Relaxed point defects in Sr12O16CsTl6Na (P3m1)

Each is one defect in a periodic cell, named by the atoms that it adds and removes. Nearby atoms may have rearranged, and its site needn't be the most stable one. Unless it was free, the lattice is the bulk crystal's, which may come from another functional.

One interstitial Tl atom (Cs3Na3O48Sr36Tl19, charge +1), relaxed in r2SCAN+rVV10:
109
Lattice="10.8481 6.2632 0 0 12.5263 0 0 0 15.5717" pbc="T T T"
O 1.823 5.232 1.449
O 5.404 5.226 1.448
O 3.622 8.328 1.446
O 5.445 11.488 1.448
O 9.025 11.497 1.448
O 7.228 14.592 1.447
O 0.001 2.072 1.451
O 9.053 5.226 1.452
O -0.001 8.349 1.481
O 7.232 8.349 1.481
O 1.795 11.49 1.451
O 3.616 14.611 1.481
Sr -0.001 4.206 2.87
Sr 7.204 4.158 2.87
Sr 3.643 10.421 2.868
Sr 1.814 1.047 2.968
Sr 3.612 4.159 2.978
Sr 1.798 7.316 2.977
Sr 5.437 7.31 2.98
Sr 9.033 7.31 2.967
Sr -0.001 10.43 2.967
Sr 7.235 10.424 2.978
Sr 5.411 13.573 2.978
Sr 9.05 13.58 2.979
O 1.729 3.187 4.335
O 7.22 6.167 4.333
O 1.895 9.431 4.33
O 9.116 9.452 4.333
O 3.627 12.43 4.33
O 8.951 15.697 4.336
O 0.001 6.197 4.37
O 3.616 6.26 4.394
O 5.366 9.427 4.369
O 0 12.525 4.396
O 7.234 12.526 4.394
O 5.48 15.689 4.371
Tl 8.85 5.112 5.699
Tl 10.844 8.567 5.698
Tl 2 11.369 5.695
Tl 1.767 5.238 5.838
Tl 5.424 5.173 5.836
Tl 3.652 8.372 5.834
Tl 5.422 11.44 5.835
Tl 9.079 11.504 5.836
Tl 7.194 14.637 5.838
Cs 3.576 2.063 6.477
Cs 7.263 8.331 6.48
Cs -0.001 8.394 6.477
Tl 0.004 12.524 7.696
Tl 3.652 4.192 9.673
Tl 1.806 7.265 9.675
Tl 5.392 7.326 9.677
Tl 7.199 10.456 9.676
Tl 9.043 13.53 9.675
Tl 5.459 13.594 9.674
Tl 8.932 7.37 9.818
Tl 0.002 10.309 9.817
Tl 1.921 13.633 9.817
Na 0 4.161 9.956
Na 7.246 4.183 9.956
Na 3.606 10.444 9.955
O 1.822 3.126 11.141
O 5.437 3.139 11.109
O 0.001 6.248 11.109
O 7.232 6.275 11.142
O 1.799 9.385 11.141
O 5.414 9.401 11.109
O 9.029 9.39 11.142
O 3.62 12.538 11.14
O 9.052 15.649 11.141
O -0.001 -0.001 11.166
O 3.616 6.262 11.151
O 7.232 12.526 11.151
Sr 0.002 2.086 12.601
Sr 1.808 5.212 12.583
Sr 5.431 5.222 12.583
Sr 0 8.323 12.587
Sr 3.613 8.353 12.581
Sr 7.209 8.363 12.588
Sr 1.808 11.483 12.601
Sr 5.419 11.484 12.583
Sr 9.042 11.476 12.582
Sr 3.639 14.626 12.586
Sr 7.239 14.617 12.582
Sr 9.042 17.745 12.603
O 3.621 4.172 14.045
O 1.806 7.305 14.046
O 5.423 7.309 14.048
O 7.23 10.436 14.046
O 5.425 13.574 14.047
O 9.043 13.567 14.047
O 1.815 1.047 14.052
O -0.001 4.174 14.061
O 9.034 7.311 14.052
O 0.001 10.429 14.051
O 3.615 10.437 14.059
O 7.231 16.7 14.06
Sr 1.817 3.128 15.555
Sr 5.416 3.127 15.553
Sr 0.001 6.271 15.551
Sr 3.615 6.26 15.561
Sr 7.232 6.27 15.554
Sr 1.801 9.388 15.556
Sr 5.433 9.391 15.55
Sr 9.031 9.39 15.556
Sr -0.001 12.525 15.565
Sr 3.618 12.533 15.554
Sr 7.231 12.524 15.561
Sr 9.048 15.652 15.555

One interstitial Tl atom (Cs3Na3O48Sr36Tl19, charge +2, atomic moments summing to 0.8 μB), relaxed in r2SCAN+rVV10:
109
Lattice="10.8481 6.2632 0 0 12.5263 0 0 0 15.5717" pbc="T T T"
O 9.049 17.746 1.449
O 0.001 2.078 1.454
O 1.827 5.235 1.468
O 5.401 5.224 1.468
O 0.002 8.348 1.493
O 3.623 8.327 1.469
O 7.228 8.355 1.492
O 1.801 11.484 1.452
O 5.449 11.486 1.471
O 9.022 11.496 1.466
O 3.622 14.614 1.49
O 7.227 14.588 1.469
Sr 1.819 1.05 2.938
Sr 0 4.213 2.877
Sr 7.2 4.156 2.878
Sr 9.029 7.309 2.938
Sr 3.649 10.418 2.877
Sr 10.846 16.69 2.941
Sr 3.611 4.161 2.995
Sr 1.801 7.316 2.996
Sr 5.438 7.306 2.995
Sr 7.239 10.426 2.998
Sr 5.41 13.571 2.996
Sr 9.049 13.578 2.995
O 1.711 3.166 4.362
O 0 6.199 4.389
O 7.25 6.16 4.361
O 3.617 6.26 4.424
O 5.369 9.424 4.389
O 9.138 9.426 4.359
O 1.885 9.461 4.361
O 3.595 12.424 4.362
O 0.004 12.525 4.357
O 7.233 12.527 4.424
O 5.478 15.688 4.388
O 8.96 15.721 4.362
Tl 0 2.241 5.662
Tl 1.935 11.407 5.653
Tl 8.907 17.667 5.661
Tl 1.758 5.24 5.861
Tl 5.429 5.164 5.858
Tl 3.659 8.38 5.858
Tl 5.418 11.428 5.858
Tl 9.089 11.502 5.856
Tl 7.187 14.646 5.861
Cs 3.577 2.064 6.5
Cs 7.268 8.329 6.503
Cs -0.001 8.395 6.5
Tl 0.004 12.524 7.705
Tl 3.665 4.192 9.672
Tl 1.802 7.256 9.672
Tl 5.386 7.339 9.671
Tl 7.187 10.455 9.671
Tl 9.049 13.519 9.672
Tl 5.465 13.602 9.671
Tl 8.967 7.348 9.849
Tl 0.002 10.345 9.846
Tl 1.892 13.615 9.847
Na 0.002 4.157 9.951
Na 3.602 10.446 9.952
Na 7.25 16.709 9.95
O 1.818 3.102 11.126
O 0.003 6.24 11.108
O 3.619 6.263 11.145
O 7.256 6.284 11.123
O 1.781 9.4 11.126
O 5.408 9.405 11.109
O 9.035 9.362 11.124
O 3.599 12.546 11.127
O 7.232 12.525 11.145
O 5.447 15.668 11.108
O 9.071 15.662 11.126
O -0.001 0.001 11.193
Sr 0.003 2.086 12.627
Sr 1.816 5.212 12.581
Sr 5.429 5.224 12.583
Sr 0.001 8.318 12.593
Sr 3.61 8.349 12.582
Sr 7.208 8.364 12.591
Sr 1.81 11.482 12.623
Sr 5.423 11.488 12.586
Sr 9.038 11.475 12.58
Sr 3.645 14.629 12.588
Sr 7.242 14.612 12.583
Sr 9.041 17.743 12.623
O 3.623 4.173 14.047
O 1.806 7.299 14.046
O 5.423 7.311 14.044
O 7.23 10.436 14.045
O 5.426 13.577 14.045
O 9.044 13.56 14.045
O 0.001 4.18 14.057
O 7.231 4.174 14.059
O 9.03 7.31 14.06
O 0 10.427 14.061
O 3.618 10.435 14.055
O 1.823 13.576 14.061
Sr 0.003 0.002 15.567
Sr 1.816 3.134 15.559
Sr 0.001 6.27 15.559
Sr 3.619 6.262 15.569
Sr 7.223 6.269 15.559
Sr 1.809 9.383 15.555
Sr 5.43 9.392 15.555
Sr 9.034 9.395 15.557
Sr 3.628 12.526 15.557
Sr 7.23 12.524 15.567
Sr 9.042 15.642 15.556
Sr 5.421 15.654 15.558

O in place of one Cs atom (Cs2Na3O49Sr36Tl18, charge +1), relaxed in r2SCAN+rVV10:
108
Lattice="10.8481 6.2632 0 0 12.5263 0 0 0 15.5717" pbc="T T T"
Sr 3.601 6.264 0.006
Sr 10.841 6.274 0.005
O 3.585 2.106 1.476
O 1.811 5.234 1.459
O 5.396 5.25 1.504
O 3.62 8.338 1.491
O 10.835 8.339 1.459
O 7.196 8.377 1.525
O 1.764 11.488 1.505
O 5.405 11.502 1.46
O 8.972 11.52 1.468
O 7.201 14.617 1.463
O 10.808 14.629 1.524
O 9.053 17.747 1.491
Sr 7.215 4.21 2.922
Sr 3.577 10.434 2.924
Sr 10.813 10.457 2.912
Sr 5.343 13.612 2.905
Sr 1.808 1.082 3.041
Sr 3.583 4.153 3.042
Sr 1.769 7.299 3.036
Sr 5.422 7.314 3.035
Sr 9.028 7.345 3.036
Sr 7.208 10.461 3.004
Sr 9.01 13.576 3.004
Sr 10.84 16.695 3.034
O 1.677 3.207 4.355
O 7.228 6.199 4.395
O 3.621 6.264 4.446
O 1.859 9.43 4.394
O 9.061 9.483 4.369
O 3.625 12.444 4.391
O -0.001 12.517 4.446
O 10.785 12.461 4.368
O 7.099 12.602 4.446
O 5.5 15.687 4.391
O 5.331 9.661 4.589
O 8.753 15.597 4.596
Tl 5.296 11.733 5.741
Tl 6.951 14.594 5.739
Tl 0.11 2.15 5.894
Tl 1.811 5.091 5.898
Tl 5.363 5.139 5.917
Tl 8.907 5.231 5.914
Tl 3.537 8.459 5.912
Tl 9.144 11.424 5.857
Tl 1.846 11.575 5.917
Cs 7.218 8.388 6.493
Cs 10.81 14.606 6.49
O 5.899 13.302 7.294
Tl 1.792 1.09 9.547
Tl 3.567 4.161 9.547
Tl 5.444 13.563 9.613
Tl 1.811 7.311 9.674
Tl 5.406 7.296 9.675
Tl 9.035 7.301 9.673
Tl 7.225 10.415 9.651
Tl 0 10.454 9.678
Tl 9.052 13.59 9.652
Na 3.62 10.398 9.907
Na 10.818 10.455 9.921
Na 7.268 16.719 9.905
O 3.716 12.56 10.943
O 5.443 15.557 10.942
O 1.796 3.138 11.068
O 3.607 6.274 11.143
O 7.22 6.257 11.112
O 10.834 6.266 11.141
O 1.809 9.407 11.111
O 5.419 9.388 11.114
O 9.019 9.404 11.107
O 10.828 12.538 11.107
O 7.18 12.555 11.057
O 9.04 15.666 11.116
Sr 3.604 2.096 12.497
Sr 5.412 5.221 12.544
Sr 1.798 11.489 12.543
Sr 10.846 14.622 12.548
Sr 1.794 5.223 12.553
Sr 9.03 5.225 12.577
Sr 3.606 8.357 12.578
Sr 7.222 8.35 12.551
Sr 10.837 8.361 12.554
Sr 5.416 11.472 12.552
Sr 9.029 11.486 12.558
Sr 7.23 14.625 12.552
O 1.819 1.05 14.006
O 3.614 4.164 14.008
O 7.206 4.179 14.045
O 5.418 7.291 14.048
O 0.009 10.448 14.049
O 3.598 10.46 14.047
O 7.209 10.451 14.035
O 5.395 13.583 14.011
O 9.017 13.583 14.032
O 1.791 7.315 14.068
O 9.023 7.316 14.068
O 10.823 10.453 14.05
Sr 1.797 3.136 15.549
Sr 5.397 3.147 15.532
Sr 3.587 12.542 15.536
Sr 7.205 12.542 15.547
Sr 7.218 6.281 15.568
Sr 1.785 9.395 15.568
Sr 5.411 9.402 15.557
Sr 9.014 9.406 15.556
Sr 10.823 12.541 15.555
Sr 9.024 15.662 15.559

O in place of one Cs atom (Cs2Na3O49Sr36Tl18, charge -1), loosely relaxed in r2SCAN+rVV10:
108
Lattice="10.8481 6.2632 0 0 12.5263 0 0 0 15.5717" pbc="T T T"
Sr 0.01 0.011 0.023
Sr 1.804 3.125 0.01
Sr 5.41 3.13 0.015
Sr 3.607 6.247 0.016
Sr 1.795 9.382 0
Sr 5.421 9.39 0.004
Sr 3.604 12.542 0.008
Sr 7.2 12.538 0.023
Sr 10.84 12.534 0.003
O 3.608 2.092 1.491
O 1.811 5.217 1.469
O 5.415 5.227 1.457
O 9.076 5.246 1.45
O 3.605 8.299 1.452
O 10.836 8.346 1.458
O 7.226 8.354 1.49
O 1.794 11.486 1.458
O 5.411 11.495 1.47
O 8.983 11.511 1.451
O 7.232 14.619 1.456
O 10.838 14.617 1.49
Sr 7.314 4.233 2.867
Sr 3.601 10.386 2.917
Sr 10.79 10.464 2.913
Sr 1.77 7.276 3.034
Sr 5.443 7.283 3.025
Sr 9.045 7.357 3.033
Sr 0.04 10.429 3.032
Sr 7.178 10.437 3.033
Sr 9.019 13.61 3.025
Sr 1.853 1.079 3.082
Sr 3.583 4.112 3.073
Sr 5.344 13.587 3.076
O 5.689 3.288 4.263
O 0.007 0.011 4.419
O 1.591 3.202 4.361
O 3.625 6.226 4.437
O 7.259 6.201 4.371
O 1.879 9.38 4.378
O 5.327 9.397 4.377
O 9.057 9.477 4.377
O 3.561 12.316 4.36
O 10.794 12.454 4.375
O 7.196 12.563 4.436
O 8.991 15.723 4.374
O 4.495 2.619 4.881
Tl 8.958 5.183 5.834
Tl 3.609 8.433 5.837
Tl 9.101 11.449 5.834
Tl 0.087 2.133 5.899
Tl 1.815 5.041 5.906
Tl 1.886 11.547 5.897
Tl 5.267 11.588 5.906
Tl 5.363 5.197 5.965
Tl 7.186 14.585 5.964
Cs 0.018 8.344 6.467
Cs 7.224 8.38 6.467
Tl 1.824 1.063 9.607
Tl 3.607 4.145 9.614
Tl 5.388 13.587 9.614
Tl 1.815 7.3 9.69
Tl 5.406 7.301 9.694
Tl 9.045 7.305 9.686
Tl 7.223 10.458 9.69
Tl 9.021 13.568 9.696
Tl 10.847 16.717 9.685
Na 7.233 4.176 9.953
Na 3.615 10.436 9.953
Na 10.847 10.441 9.954
O 1.803 3.136 11.105
O 5.421 3.135 11.106
O 7.223 6.264 11.124
O 1.804 9.393 11.124
O 5.418 9.391 11.123
O 9.034 9.401 11.121
O 3.611 12.528 11.1
O 10.839 12.53 11.122
O 9.035 15.659 11.123
O 3.607 6.284 11.168
O 10.828 6.259 11.162
O 7.239 12.52 11.17
Sr 3.607 2.089 12.542
Sr -0.001 2.095 12.574
Sr 1.805 5.212 12.58
Sr 5.41 5.214 12.577
Sr 9.027 5.216 12.59
Sr 3.609 8.361 12.598
Sr 7.228 8.354 12.561
Sr 1.811 11.491 12.572
Sr 5.406 11.491 12.578
Sr 9.04 11.479 12.595
Sr 7.22 14.618 12.577
Sr 10.838 14.617 12.562
O 1.806 1.051 14.045
O 3.607 4.165 14.048
O 1.791 7.306 14.05
O 0.003 10.439 14.047
O 5.407 13.579 14.045
O 7.219 4.178 14.062
O 5.424 7.309 14.053
O 9.032 7.315 14.05
O 3.607 10.445 14.07
O 7.214 10.439 14.05
O 10.846 10.44 14.066
O 9.034 13.575 14.057
Sr 7.227 6.279 15.557
Sr 9.019 9.403 15.568
Sr 9.048 15.661 15.551

O in place of one Cs atom (Cs2Na3O49Sr36Tl18, charge -3), relaxed in r2SCAN+rVV10:
108
Lattice="10.8481 6.2632 0 0 12.5263 0 0 0 15.5717" pbc="T T T"
O 0.006 2.066 1.454
O 1.83 5.224 1.454
O 5.404 5.224 1.456
O 9.071 5.236 1.451
O 0.001 8.348 1.497
O 3.615 8.311 1.45
O 7.237 8.348 1.497
O 1.795 11.499 1.456
O 5.439 11.5 1.454
O 9.01 11.498 1.453
O 3.615 14.611 1.488
O 7.228 14.592 1.454
Sr 7.252 4.186 2.902
Sr 3.617 10.412 2.899
Sr 10.829 10.45 2.9
Sr 1.844 1.065 3.013
Sr 3.616 4.131 3.011
Sr 1.787 7.287 3.013
Sr 5.446 7.288 3.013
Sr 9.048 7.332 3.013
Sr 0.028 10.429 3.009
Sr 7.205 10.428 3.011
Sr 5.387 13.593 3.01
Sr 9.035 13.595 3.014
O 1.699 3.194 4.323
O 5.533 3.193 4.324
O 7.271 6.188 4.35
O 1.892 9.398 4.35
O 9.085 9.464 4.35
O 3.617 12.398 4.321
O 8.997 15.728 4.349
O 3.616 6.229 4.41
O 5.34 9.397 4.352
O 0.029 12.539 4.412
O 7.203 12.54 4.408
O 10.811 12.451 4.352
Tl 8.973 5.18 5.817
Tl 3.615 8.425 5.819
Tl 9.105 11.444 5.814
Tl 0.135 2.139 5.876
Tl 1.831 5.074 5.876
Tl 5.399 5.073 5.875
Tl 1.922 11.573 5.874
Tl 5.312 11.575 5.877
Tl 7.095 14.661 5.876
Cs 7.23 8.346 6.48
Cs 10.846 14.615 6.481
O 3.622 14.608 8.386
Tl 1.819 1.057 9.279
Tl 3.603 4.154 9.28
Tl 5.408 13.576 9.288
Tl 1.87 7.291 9.709
Tl 5.361 7.299 9.713
Tl 9.08 7.259 9.71
Tl 7.252 10.5 9.709
Tl 9 13.519 9.71
Tl 10.824 16.758 9.712
Na 3.616 10.445 9.95
Na 7.224 16.695 9.95
Na 0.007 4.17 9.953
O 1.766 3.155 11.078
O 5.468 3.157 11.078
O 0.038 6.261 11.134
O 7.197 6.261 11.132
O 1.791 9.425 11.132
O 5.443 9.426 11.135
O 9.059 9.361 11.134
O 3.615 12.471 11.076
O 9.023 15.624 11.134
O 3.618 6.478 11.278
O 7.423 12.415 11.281
O 10.662 18.68 11.278
Sr 3.619 14.608 12.321
Sr 0.033 2.05 12.5
Sr 1.855 5.21 12.502
Sr 5.38 5.21 12.502
Sr 0.003 8.348 12.542
Sr 7.233 8.347 12.542
Sr 1.795 11.526 12.501
Sr 5.438 11.529 12.5
Sr 7.199 14.577 12.499
Sr 8.96 5.172 12.615
Sr 3.615 8.443 12.614
Sr 9.125 11.433 12.616
O 1.816 1.047 14.028
O 3.617 4.164 14.025
O 5.42 13.573 14.031
O 0.042 4.15 14.095
O 1.799 7.325 14.079
O 5.434 7.327 14.078
O 9.02 7.306 14.078
O 7.242 10.419 14.075
O 3.618 10.481 14.096
O 9.062 13.57 14.076
O 7.194 16.676 14.096
O 10.838 16.681 14.075
Sr 1.83 3.119 15.512
Sr 5.404 3.12 15.514
Sr 3.619 6.254 15.545
Sr 7.216 6.268 15.549
Sr 9.043 9.38 15.549
Sr 0.005 12.524 15.546
Sr 3.616 12.548 15.511
Sr 7.233 12.525 15.548
Sr 0.014 6.267 15.55
Sr 1.794 9.407 15.552
Sr 5.44 9.404 15.555
Sr 9.042 15.641 15.551

O in place of one Cs atom (Cs2Na3O49Sr36Tl18, charge +2, atomic moments summing to 0.8 μB), loosely relaxed in r2SCAN+rVV10:
108
Lattice="10.8481 6.2632 0 0 12.5263 0 0 0 15.5717" pbc="T T T"
Sr 3.6 6.266 0.006
Sr 10.838 6.275 0.005
O 3.586 2.106 1.471
O 1.816 5.228 1.459
O 5.401 5.25 1.517
O 3.626 8.341 1.506
O 10.841 8.337 1.46
O 7.196 8.377 1.537
O 1.767 11.483 1.516
O 5.406 11.504 1.462
O 8.97 11.522 1.481
O 7.203 14.615 1.462
O 10.806 14.631 1.536
O 9.053 17.74 1.505
Sr 7.216 4.2 2.926
Sr 3.583 10.439 2.926
Sr 10.82 10.454 2.917
Sr 5.343 13.616 2.881
Sr 1.812 1.089 3.042
Sr 3.578 4.148 3.044
Sr 1.769 7.29 3.044
Sr 5.427 7.294 3.024
Sr 9.033 7.347 3.045
Sr 0.01 10.441 3.024
Sr 7.219 10.458 3.001
Sr 9.016 13.571 3.002
O 1.678 3.204 4.365
O 7.229 6.192 4.4
O 1.866 9.432 4.401
O 9.066 9.484 4.373
O 3.631 12.457 4.407
O 10.783 12.457 4.373
O 5.49 15.677 4.408
O 3.635 6.265 4.458
O 0.007 12.509 4.458
O 7.078 12.614 4.486
O 5.337 9.755 4.666
O 8.684 15.552 4.668
Tl 5.29 11.76 5.729
Tl 6.925 14.59 5.729
Tl 0.12 2.143 5.907
Tl 1.82 5.085 5.905
Tl 5.369 5.156 5.926
Tl 8.911 5.246 5.932
Tl 3.529 8.451 5.932
Tl 9.182 11.4 5.877
Tl 1.834 11.561 5.926
Cs 7.224 8.392 6.491
Cs 10.807 14.597 6.491
O 5.881 13.307 7.308
Tl 1.773 1.102 9.526
Tl 3.544 4.171 9.526
Tl 5.476 13.537 9.64
Tl 1.815 7.323 9.667
Tl 5.4 7.286 9.67
Tl 9.028 7.29 9.667
Tl 7.197 10.39 9.652
Tl 0.007 10.466 9.673
Tl 9.062 13.62 9.652
Na 3.621 10.389 9.903
Na 10.804 10.463 9.909
Na 7.276 16.723 9.899
O 3.769 12.573 10.871
O 5.46 15.499 10.87
O 7.157 12.568 11.018
O 1.79 3.138 11.053
O 3.605 6.269 11.136
O 7.216 6.251 11.108
O 10.84 6.27 11.136
O 1.812 9.413 11.11
O 5.417 9.389 11.117
O 9 9.411 11.088
O 10.813 12.55 11.087
O 9.038 15.666 11.117
Sr 3.6 2.097 12.491
Sr 1.788 5.226 12.541
Sr 5.411 5.231 12.543
Sr 7.224 8.344 12.548
Sr 0 8.36 12.547
Sr 10.83 8.363 12.544
Sr 1.79 11.485 12.545
Sr 9.025 11.49 12.548
Sr 9.032 5.231 12.572
Sr 3.603 8.352 12.575
Sr 5.415 11.47 12.564
Sr 7.238 14.626 12.566
O 1.818 1.049 13.988
O 3.615 4.164 13.99
O 7.205 4.18 14.037
O 5.42 7.282 14.045
O 0.017 10.452 14.045
O 3.598 10.461 14.041
O 7.209 10.451 14.028
O 10.815 10.457 14.041
O 5.393 13.585 14.009
O 9.018 13.582 14.029
O 1.79 7.312 14.068
O 9.025 7.318 14.07
Sr 1.796 3.135 15.54
Sr 5.395 3.156 15.525
Sr 3.578 12.54 15.528
Sr 7.214 12.536 15.543
Sr 7.223 6.279 15.566
Sr 1.789 9.391 15.565
Sr 5.412 9.396 15.56
Sr 9.017 9.405 15.555
Sr 10.828 12.539 15.556
Sr 9.029 15.665 15.56

O in place of one Cs atom (Cs2Na3O49Sr36Tl18, charge -2, atomic moments summing to 0.8 μB), loosely relaxed in r2SCAN+rVV10:
108
Lattice="10.8481 6.2632 0 0 12.5263 0 0 0 15.5717" pbc="T T T"
O 0.003 2.076 1.435
O 1.82 5.223 1.434
O 5.401 5.222 1.443
O 9.066 5.236 1.439
O 3.611 8.317 1.44
O 1.796 11.5 1.442
O 5.431 11.498 1.441
O 9.008 11.497 1.444
O 7.221 14.599 1.442
O 3.61 2.086 1.484
O 0 8.353 1.487
O 7.231 8.353 1.486
Sr 7.25 4.187 2.905
Sr 3.615 10.414 2.906
Sr 10.824 10.452 2.899
Sr 1.834 1.068 3.017
Sr 3.608 4.136 3.014
Sr 1.787 7.286 3.007
Sr 5.437 7.286 3.009
Sr 9.047 7.333 3.004
Sr 0.025 10.44 3.009
Sr 7.197 10.434 3.015
Sr 5.389 13.59 3.024
Sr 9.027 13.601 3.012
O 1.689 3.2 4.324
O 5.532 3.199 4.325
O 7.265 6.194 4.347
O 1.884 9.4 4.347
O 3.611 12.398 4.323
O 0.021 0.02 4.412
O 3.61 6.23 4.41
O 5.337 9.396 4.354
O 9.082 9.463 4.351
O 7.205 12.542 4.412
O 10.808 12.455 4.351
O 8.995 15.731 4.351
Tl 8.967 5.182 5.821
Tl 3.61 8.429 5.821
Tl 9.099 11.448 5.823
Tl 0.111 2.146 5.864
Tl 1.81 5.094 5.864
Tl 5.401 5.082 5.873
Tl 1.914 11.569 5.871
Tl 5.304 11.585 5.888
Tl 7.082 14.665 5.887
Cs 7.223 8.346 6.476
Cs 10.846 14.623 6.475
O 3.89 14.453 8.411
Tl 3.622 4.087 9.344
Tl 1.885 13.606 9.342
Tl 1.867 7.307 9.691
Tl 5.377 7.294 9.697
Tl 9.068 7.251 9.694
Tl 7.236 10.435 9.689
Tl 5.431 13.566 9.68
Tl 9.045 13.564 9.688
Tl 10.838 16.748 9.699
Na 0.006 4.172 9.911
Na 3.626 10.442 9.941
Na 7.234 16.691 9.94
O 1.795 3.136 11.044
O 7.199 6.246 11.123
O 0.007 6.261 11.112
O 1.807 9.43 11.122
O 5.437 9.418 11.128
O 9.046 9.387 11.109
O 3.656 12.509 11.064
O 5.459 15.63 11.065
O 9.026 15.632 11.126
O 3.622 6.434 11.235
O 7.329 12.469 11.211
O 10.702 18.697 11.238
Sr 3.594 2.098 12.438
Sr 0.016 2.063 12.497
Sr 1.839 5.215 12.495
Sr 5.384 5.21 12.516
Sr 7.235 8.343 12.539
Sr 0.008 8.355 12.538
Sr 1.795 11.519 12.517
Sr 8.984 5.186 12.607
Sr 3.613 8.412 12.608
Sr 5.431 11.494 12.561
Sr 9.078 11.455 12.59
Sr 7.226 14.601 12.561
O 1.811 1.054 14.011
O 0.02 4.166 14.049
O 3.609 4.166 14.01
O 5.415 13.576 14.025
O 7.195 4.156 14.077
O 1.792 7.315 14.054
O 5.436 7.312 14.052
O 9.024 7.311 14.054
O 0 10.425 14.054
O 7.231 10.425 14.054
O 3.614 10.477 14.074
O 9.052 13.574 14.05
Sr 1.817 3.125 15.524
Sr 5.399 3.124 15.535
Sr 0 6.272 15.548
Sr 3.613 6.261 15.549
Sr 9.035 9.386 15.544
Sr 3.61 12.549 15.53
Sr -0.001 0.004 15.551
Sr 7.22 6.271 15.555
Sr 1.797 9.401 15.552
Sr 5.43 9.39 15.564
Sr 7.232 12.527 15.565
Sr 9.047 15.648 15.562

O in place of one Cs atom (Cs2Na3O49Sr36Tl18, charge -4, atomic moments summing to 0.4 μB), relaxed in r2SCAN+rVV10:
108
Lattice="10.8481 6.2632 0 0 12.5263 0 0 0 15.5717" pbc="T T T"
O 0.016 2.07 1.433
O 1.827 5.219 1.433
O 5.408 5.213 1.448
O 3.614 8.324 1.434
O 1.81 11.502 1.437
O 5.433 11.494 1.437
O 9.017 11.491 1.427
O 7.237 8.323 1.477
O 3.641 14.62 1.468
O 7.227 14.598 1.452
O 10.836 14.624 1.48
O 9.066 17.759 1.455
Sr 3.623 10.42 2.909
Sr 10.828 10.449 2.898
Sr 7.248 16.705 2.942
Sr 1.88 1.086 2.996
Sr 3.622 4.144 3.025
Sr 1.765 7.304 3.002
Sr 5.431 7.267 3.026
Sr 9.061 7.312 3.042
Sr 7.202 10.39 2.999
Sr 0.023 10.453 3.035
Sr 5.417 13.59 3.033
Sr 9.018 13.597 3.038
O 1.704 3.208 4.306
O 3.546 6.263 4.346
O 1.883 9.415 4.346
O 5.337 9.368 4.335
O 9.089 9.445 4.338
O 3.637 12.409 4.315
O 7.23 12.443 4.337
O 10.8 12.453 4.341
O 5.52 3.201 4.357
O 7.258 6.183 4.372
O 0.121 12.594 4.352
O 9 15.727 4.365
Tl 3.614 8.443 5.82
Tl 9.068 11.445 5.801
Tl 0.135 2.13 5.866
Tl 1.834 5.086 5.873
Tl 1.906 11.593 5.872
Tl 5.306 11.641 5.915
Tl 8.897 17.648 5.923
Tl 5.389 5.071 5.952
Tl 6.982 14.698 6.023
Cs 7.22 8.335 6.478
Cs 10.818 14.615 6.476
O 3.643 14.608 8.369
Tl 3.657 4.148 9.263
Tl 1.847 13.591 9.275
Tl 5.438 13.609 9.276
Tl 9.069 7.249 9.7
Tl 1.865 7.295 9.705
Tl 5.367 7.292 9.698
Tl 7.256 10.49 9.705
Tl 9 13.526 9.697
Tl 10.811 16.749 9.699
Na 0.013 4.168 9.948
Na 3.618 10.448 9.927
Na 7.222 16.692 9.893
O 1.759 3.157 11.091
O 0.042 6.255 11.142
O 7.199 6.264 11.14
O 1.8 9.419 11.135
O 5.443 9.429 11.137
O 9.061 9.369 11.138
O 3.617 12.464 11.085
O 9.028 15.623 11.141
O 5.477 15.683 11.093
O 3.619 6.469 11.273
O 7.417 12.417 11.277
O 10.665 18.679 11.27
Sr 3.617 14.61 12.318
Sr 0.03 2.046 12.504
Sr 1.862 5.207 12.509
Sr 5.385 5.209 12.504
Sr 0.003 8.348 12.546
Sr 7.236 8.348 12.546
Sr 1.793 11.522 12.502
Sr 5.442 11.527 12.507
Sr 7.208 14.578 12.507
Sr 3.62 8.436 12.616
Sr 9.12 11.438 12.621
Sr 8.96 17.695 12.615
O 3.623 4.17 14.024
O 1.812 13.568 14.023
O 5.425 13.572 14.02
O 0.044 4.149 14.085
O 1.803 7.326 14.076
O 5.436 7.323 14.075
O 9.023 7.299 14.076
O 7.247 10.418 14.076
O 3.619 10.482 14.085
O 9.064 13.568 14.079
O 7.194 16.675 14.087
O 10.836 16.684 14.074
Sr 1.837 3.12 15.507
Sr 3.626 12.553 15.507
Sr 5.408 15.641 15.518
Sr 0.016 6.266 15.556
Sr 3.618 6.258 15.552
Sr 7.218 6.26 15.562
Sr 1.794 9.411 15.558
Sr 5.438 9.399 15.555
Sr 9.049 9.371 15.556
Sr 0.007 12.523 15.556
Sr 7.23 12.525 15.555
Sr 9.037 15.644 15.562
